Crystal record: NaLi2YP2 (P-3m1)

NaLi2YP2 was derived from NaLi2YAs2 (P-3m1; itself a constructed crystal) by replacing As by P.

VASP relaxed the cell in r2SCAN, with PBE PAW potentials (Li_sv, Na_pv, P, Y_sv), a 520 eV cutoff, Gaussian smearing of 0.1 eV. A copy was also relaxed with the hybrid HSE06 (VASP).

Computing times, on virtual CPUs of a shared Intel Xeon server
Method | k-points | One run
r2SCAN (VASP) | 9×9×5 | 2.6 min on 1 CPU
SCAN (VASP) | 9×9×5 | 2.6 min on 1 CPU
TASK (VASP) | 9×9×5 | 12 min on 1 CPU
HSE06 (VASP) | 5×5×3 | 2.9 min on 16 CPUs
r2SCAN0 (VASP) | 5×5×3 | 5 min on 16 CPUs
One run is the wall time to compute the 6-atom cell from scratch, at fixed geometry with those k-points, plus any analysis of its bands, orbitals and charges, which differs between methods. Semilocal runs correct the energies, forces and stresses of HSE06 (VASP) and r2SCAN0 (VASP) for a coarse k-mesh, and a single run's time leaves them out.

The formation energy's elemental references include orthorhombic P. A mobility here is the drift mobility that phonons alone allow, with no impurities, defects or alloy disorder; a Hall mobility can be 0.6 to 2 times that. It is from the Boltzmann equation at the r2SCAN geometry, with bands fitted to a separate HSE06 run and spin–orbit coupling added. The phonons and couplings are PBEsol's, as the program for them takes no meta-GGA. The phonons are adjusted to match the speeds of sound and zone-centre vibrations of r2SCAN (VASP), and PBEsol's permittivity is lowered by a rule tuned to measured ones. In tests with r2SCAN the mobility was 0.7 to 1.2 times the highest measured one for the purest crystals (Si, Ge, GaAs and InP). Across 33 crystals this ratio was typically 1.3, as it was with PBEsol, and between 0.8 and 5 in four cases out of five. A change of under about 10% can be numerical. The HSE06 k-mesh is coarse, which can put its gap about 0.05 eV off.

The crystal is trigonal, P-3m1 (No. 164), with a = 4.179 Å, c = 6.960 Å. Its sites are Li 2d (1/3, 2/3, 0.177); Na 1a (0, 0, 0); P 2d (2/3, 1/3, 0.262); Y 1b (0, 0, 1/2).

Band gap (eV): r2SCAN gives 0.79, HSE06 gives 1.08
Formation energy (eV/atom): r2SCAN gives −1.094, HSE06 gives −1.039
Volume per atom (Å³): r2SCAN gives 17.54, HSE06 gives 17.47
Electron mobility at 300 K (mean over directions), in cm²/(V s): r2SCAN gives 71.8

In r2SCAN the gap is indirect; the valence edge is mainly P p; the conduction edge is mainly Y d. r2SCAN0 typically makes a semiconductor's gap 0.7 eV too wide. The hybrid r2SCAN0 in the program VASP disagrees on the band gap, giving 1.92 eV. LDA in the program VASP disagrees on the band gap, giving 0.27 eV.

At 0 K, r2SCAN finds no imaginary vibration at the zone centre, though the machine-learned potential MACE-MPA-0 finds a vibration that is very soft or unstable.